Relaxed structures: amorphous Si71Na29 oxide

A learned potential made each cell by melting and quenching, and DFT then relaxed it at 0 K.

A cell of the glass, with its volume free (Na10O59Si27), relaxed in r2SCAN+rVV10:
96
Lattice="11.0642 0 0 0 11.0642 0 0 0 11.0642" pbc="T T T"
O 0.716 7.346 0.067
Si 8.974 5.297 0.226
O 4.911 0.58 0.288
O 7.729 4.311 0.46
O 4.991 4.557 0.8
O 7.205 9.278 0.829
Na 0.168 9.314 0.896
O 2.393 10.985 1.021
Si 6.373 4.013 1.307
O 6.352 2.337 1.409
O 1.334 3.998 1.393
O 9.311 6.144 1.541
Na 1.114 6.246 1.958
O 9.295 10.352 2.177
Si 7.846 9.53 2.326
Na 3.5 3.831 2.374
Si 2.319 0.145 2.628
O 6.732 4.434 2.826
O 0.676 0.103 2.859
Na 5.182 0.748 2.861
O 8.21 8.056 2.939
Si 9.332 6.863 2.988
O 2.944 1.511 3.085
Na 0.968 2.697 3.14
O 3.096 9.842 3.139
O 6.843 10.253 3.3
O 10.805 7.25 3.408
Si 10.219 10.938 3.389
O 9.567 1.292 3.875
O 4.284 7.457 4.048
O 8.732 5.789 4.085
Si 7.449 4.803 4.192
Si 3.356 8.785 4.352
O 10.299 9.714 4.445
O 3.75 4.829 4.501
Na 6.557 8.319 4.529
Na 7.365 0.848 4.673
O 10.785 3.551 4.715
O 8.058 3.388 4.81
O 1.847 8.328 4.773
Si 9.551 2.628 4.932
O 6.3 5.729 4.929
Si 4.647 6.036 4.931
O 5.274 1.079 5.075
Na 11.007 5.687 5.139
Si 0.419 8.961 5.284
O 4.217 9.605 5.454
Na 4.147 3.002 5.865
Si 4.571 0.055 6.025
O 0.905 10.295 6.098
O 10.821 7.79 6.205
O 9.477 1.799 6.332
O 3.133 0.672 6.493
O 4.553 6.641 6.466
O 6.599 8.472 6.78
O 7.966 10.7 6.799
Si 1.898 10.951 7.163
Si 8.592 1.037 7.417
O 5.415 10.799 7.398
Si 5.538 7.402 7.477
O 8.883 6.758 7.607
Si 6.746 9.91 7.566
O 5.247 3.732 7.68
Si 10.287 7.584 7.732
O 7.324 1.911 7.798
O 1.094 1.062 7.949
O 2.38 9.71 8.101
O 10.286 9.102 8.315
Si 6.537 3.209 8.393
O 4.684 8.395 8.381
O 7.779 4.326 8.494
O 6.395 6.471 8.461
O 0.23 6.647 8.545
O 9.495 0.578 8.666
Si 7.911 5.932 8.651
Si 3.276 8.737 9.035
O 7.09 9.643 9.133
O 2.622 7.297 9.282
Si 10.181 10.346 9.329
Si 1.269 1.181 9.554
Na 4.178 4.616 9.722
O 2.863 0.993 9.81
Si 1.24 6.621 9.84
O 6.049 2.64 9.884
O 1.639 5.025 10.033
O 8.527 6.313 10.098
O 0.468 10.884 10.067
O 0.766 2.522 10.231
O 3.628 9.537 10.39
O 9.288 9.799 10.551
Si 7.687 10.068 10.581
O 7.443 0.587 10.776
O 10.265 4.446 10.855
Si 3.484 11.048 10.908
Si 0.76 3.985 10.98
Si 6.192 1.56 11.059

A cell of the glass, with its volume free (Na10O59Si27), relaxed in r2SCAN+rVV10:
96
Lattice="11.2582 0 0 0 11.2582 0 0 0 11.2582" pbc="T T T"
O 9.695 9.256 0.017
O 0.18 4.843 0.105
O 4.839 5.963 0.152
Na 3.073 7.493 0.228
O 9.059 6.006 0.492
O 0.995 8.806 0.525
Si 1.4 1.62 0.737
Si 3.948 4.809 0.733
O 2.756 0.879 1.031
O 6.111 10.727 0.99
O 0.011 0.888 1.25
Na 7.875 1.2 1.344
O 2.498 5.406 1.272
Si 1.066 4.622 1.437
O 7.286 3.328 1.502
O 1.424 3.046 1.589
Na 9.07 7.872 1.828
O 4.641 3.904 1.918
O 6.565 8.292 2.026
Na 9.253 4.388 2.082
Si 0.971 8.774 2.146
Si 6.093 9.879 2.314
Si 6.21 4.005 2.419
O 6.577 5.615 2.485
O 2.532 8.574 2.469
Si 11.016 0.279 2.699
O 0.22 5.08 2.727
O 0.199 7.475 2.706
Na 3.364 2.135 2.835
O 0.463 10.11 2.877
O 9.419 0.178 2.986
Si 6.062 7.051 2.967
O 4.452 7.124 3.16
O 4.706 9.751 3.191
Si 3.713 8.525 3.542
O 7.071 10.523 3.45
O 0.379 1.305 3.799
O 6.106 3.363 3.923
Si 0.484 6.356 3.924
O 9.137 8.88 3.935
Si 8.613 10.348 3.939
O 9.903 3.345 4.395
O 1.915 5.599 4.387
O 6.65 7.334 4.448
O 3.689 3.599 4.73
O 10.41 5.925 4.81
Si 11.083 2.326 4.915
O 7.987 5.104 4.971
O 0.798 7.684 5.118
O 3.255 8.641 5.092
Si 5.256 3.81 5.222
Si 2.31 4.304 5.248
Si 9.497 4.68 5.267
O 1.114 3.206 5.352
O 8.516 10.943 5.481
Si 6.973 6.228 5.636
O 5.581 5.319 5.73
Na 9.768 7.93 5.895
Na 6.797 9.14 5.893
Si 1.957 8.303 6.039
O 10.425 1.457 6.107
O 5.599 2.782 6.426
Si 9.419 0.321 6.665
O 2.698 4.765 6.735
O 9.665 4.34 6.822
O 7.556 7.102 6.8
O 1.499 9.648 6.834
O 2.428 7.323 7.267
O 10.314 10.365 7.282
O 0.44 5.646 7.749
Si 2.038 5.84 7.741
O 8.407 0.831 7.785
Si 5.882 2.877 8.012
Si 0.547 10.335 7.957
Si 10.6 4.494 8.12
O 1.08 0.592 8.186
O 0.052 3.061 8.343
O 7.431 3.164 8.506
O 2.641 2.693 8.621
O 5.899 1.364 8.691
O 4.908 3.976 8.667
Si 1.171 2.042 8.897
Si 7.588 1.558 8.995
O 2.693 5.393 9.162
Si 3.429 3.934 9.314
O 0.449 9.517 9.338
O 9.767 4.99 9.397
O 11.002 7.167 10.206
O 8.005 1.091 10.411
O 0.991 1.913 10.466
Si 11.038 8.746 10.64
Si 10.257 5.812 10.739
Na 7.805 10.155 10.756
O 3.571 3.627 10.89
Na 7.072 5.215 10.913
Na 4.713 0.899 11.152
